Relaxed surfaces of HfZr3C2 (R-3m)

Miller indices refer to the conventional cell with roughly a = 6.6 Å, c = 16.2 Å. A slab's termination, or an adsorbate's site, needn't be the most stable one. Unless it was free, the lattice is the bulk crystal's, which may come from another functional.

A (01-12) slab (8 C, 4 Hf and 12 Zr atoms), relaxed in RPBE with the first 12 atoms held:
24
Lattice="6.6643 0 0 0 6.6854 0 0 0 22.2108" pbc="T T F"
C 3.332 3.341 6.24
C 3.332 0.035 6.263
Zr 1.799 1.696 6.425
Zr 4.865 1.696 6.425
Zr 1.768 5.028 6.396
Zr 4.897 5.028 6.396
Zr 3.332 3.448 8.599
Hf 3.332 6.605 8.584
Hf 0 3.486 8.741
C 1.666 5.046 8.662
C 4.998 5.046 8.662
Zr 0 6.643 8.725
C 0 0.05 11.015
C 0 3.376 11.009
Zr 1.578 5.062 10.986
Zr 5.087 5.062 10.986
Zr 1.599 1.705 11.051
Zr 5.065 1.705 11.051
Hf 0 3.265 13.244
Zr 0 0.151 13.275
Hf 3.332 0.217 13.252
Zr 3.332 3.263 13.274
C 1.682 1.729 13.438
C 4.982 1.729 13.438

A (01-12) slab with H added as an adsorbate (8 C, 1 H, 4 Hf and 12 Zr atoms), relaxed in RPBE with the first 12 atoms held:
25
Lattice="6.6643 0 0 0 6.6854 0 0 0 22.2108" pbc="T T F"
C 1.682 1.731 6.257
C 4.983 1.731 6.257
Zr 0 0.149 6.423
Zr 3.332 3.264 6.427
Hf 3.332 0.218 6.453
Hf 0 3.269 6.452
Zr 1.585 1.706 8.636
Zr 5.08 1.706 8.636
C 0 0.042 8.689
C 0 3.385 8.689
Zr 1.585 5.064 8.741
Zr 5.08 5.064 8.741
Hf 0 3.488 10.988
C 1.671 5.049 11.032
C 4.993 5.049 11.032
Zr 0 6.649 10.993
Zr 3.332 3.439 11.083
Hf 3.332 6.622 11.098
Zr 1.799 1.708 13.256
Zr 4.866 1.708 13.256
Zr 1.781 5.017 13.298
Zr 4.884 5.017 13.298
H 0.001 6.672 13.289
C 3.332 0.035 13.44
C 3.332 3.349 13.459

A (01-12) slab with H added as an adsorbate (8 C, 1 H, 4 Hf and 12 Zr atoms), relaxed in RPBE with the first 12 atoms held:
25
Lattice="6.6643 0 0 0 6.6854 0 0 0 22.2108" pbc="T T F"
C 1.682 1.731 6.257
C 4.983 1.731 6.257
Zr 0 0.149 6.423
Zr 3.332 3.264 6.427
Hf 3.332 0.218 6.453
Hf 0 3.269 6.452
Zr 1.585 1.706 8.636
Zr 5.08 1.706 8.636
C 0 0.042 8.689
C 0 3.385 8.689
Zr 1.585 5.064 8.741
Zr 5.08 5.064 8.741
Hf 0 3.486 10.984
C 1.671 5.046 11.032
C 4.993 5.046 11.032
Zr 0 6.647 10.996
Zr 3.332 3.434 11.081
Hf 3.332 6.616 11.098
Zr 1.797 1.69 13.255
Zr 4.867 1.69 13.255
H 6.664 3.424 13.254
Zr 1.781 5.046 13.301
Zr 4.883 5.045 13.301
C 3.332 0.033 13.436
C 3.332 3.351 13.462

A (01-12) slab with H added as an adsorbate (8 C, 1 H, 4 Hf and 12 Zr atoms), relaxed in RPBE with the first 12 atoms held:
25
Lattice="6.6643 0 0 0 6.6854 0 0 0 22.2108" pbc="T T F"
C 3.332 3.341 6.24
C 3.332 0.035 6.263
Zr 1.799 1.696 6.425
Zr 4.865 1.696 6.425
Zr 1.768 5.028 6.396
Zr 4.897 5.028 6.396
Zr 3.332 3.448 8.599
Hf 3.332 6.605 8.584
Hf 0 3.486 8.741
C 1.666 5.046 8.662
C 4.998 5.046 8.662
Zr 0 6.643 8.725
C -0.001 0.045 11.008
Zr 1.6 1.704 11.048
Zr 5.064 1.703 11.047
C 6.662 3.378 11.003
Zr 1.586 5.061 10.983
Zr 5.075 5.062 10.983
Hf 3.345 0.226 13.233
Hf 6.648 3.249 13.243
Zr 6.646 0.159 13.276
Zr 3.34 3.267 13.254
H 1.584 5.028 13.28
C 4.987 1.73 13.444
C 1.672 1.727 13.45

A (01-12) slab with OH added as an adsorbate (8 C, 1 H, 4 Hf, 1 O and 12 Zr atoms), relaxed in RPBE with the first 12 atoms held:
26
Lattice="6.6643 0 0 0 6.6854 0 0 0 22.2108" pbc="T T F"
C 3.332 3.341 6.24
C 3.332 0.035 6.263
Zr 1.799 1.696 6.425
Zr 4.865 1.696 6.425
Zr 1.768 5.028 6.396
Zr 4.897 5.028 6.396
Zr 3.332 3.448 8.599
Hf 3.332 6.605 8.584
Hf 0 3.486 8.741
C 1.666 5.046 8.662
C 4.998 5.046 8.662
Zr 0 6.643 8.725
C 0.001 0.046 11.016
Zr 1.597 1.704 11.047
Zr 5.069 1.706 11.046
C 0.001 3.379 11.008
Zr 1.582 5.062 10.991
Zr 5.082 5.062 10.992
Hf -0.001 3.249 13.219
Zr 6.659 0.172 13.256
Hf 3.335 0.147 13.403
C 1.709 1.733 13.43
C 4.958 1.736 13.431
Zr 3.335 3.347 13.437
O 3.39 5.178 14.835
H 2.655 5.186 15.475

A (01-12) slab with OH added as an adsorbate (8 C, 1 H, 4 Hf, 1 O and 12 Zr atoms), relaxed in RPBE with the first 12 atoms held:
26
Lattice="6.6643 0 0 0 6.6854 0 0 0 22.2108" pbc="T T F"
C 1.682 1.731 6.257
C 4.983 1.731 6.257
Zr 0 0.149 6.423
Zr 3.332 3.264 6.427
Hf 3.332 0.218 6.453
Hf 0 3.269 6.452
Zr 1.585 1.706 8.636
Zr 5.08 1.706 8.636
C 0 0.042 8.689
C 0 3.385 8.689
Zr 1.585 5.064 8.741
Zr 5.08 5.064 8.741
Zr 0 6.67 10.932
Hf 0 3.496 11.001
C 1.667 5.062 11.045
C 4.998 5.062 11.044
Zr 3.332 3.452 11.094
Hf 3.333 6.634 11.116
Zr 1.796 1.7 13.297
Zr 4.867 1.702 13.296
Zr 1.768 5.049 13.32
Zr 4.894 5.046 13.319
C 3.334 0.037 13.447
C 3.331 3.364 13.449
O 6.663 6.602 14.179
H 6.659 6.664 15.153

A (01-12) slab with OH added as an adsorbate (8 C, 1 H, 4 Hf, 1 O and 12 Zr atoms), relaxed in RPBE with the first 12 atoms held:
26
Lattice="6.6643 0 0 0 6.6854 0 0 0 22.2108" pbc="T T F"
C 1.682 1.731 6.257
C 4.983 1.731 6.257
Zr 0 0.149 6.423
Zr 3.332 3.264 6.427
Hf 3.332 0.218 6.453
Hf 0 3.269 6.452
Zr 1.585 1.706 8.636
Zr 5.08 1.706 8.636
C 0 0.042 8.689
C 0 3.385 8.689
Zr 1.585 5.064 8.741
Zr 5.08 5.064 8.741
Hf 0 3.463 10.923
C 1.667 5.032 11.048
C 4.997 5.033 11.047
Zr 0 6.637 11.014
Zr 3.333 3.421 11.106
Hf 3.332 6.601 11.12
Zr 1.79 1.7 13.317
Zr 4.872 1.698 13.316
Zr 1.764 5.006 13.329
Zr 4.901 5.008 13.328
C 3.332 0.016 13.432
C 3.333 3.339 13.475
O 0.009 3.493 14.264
H 0 3.458 15.238
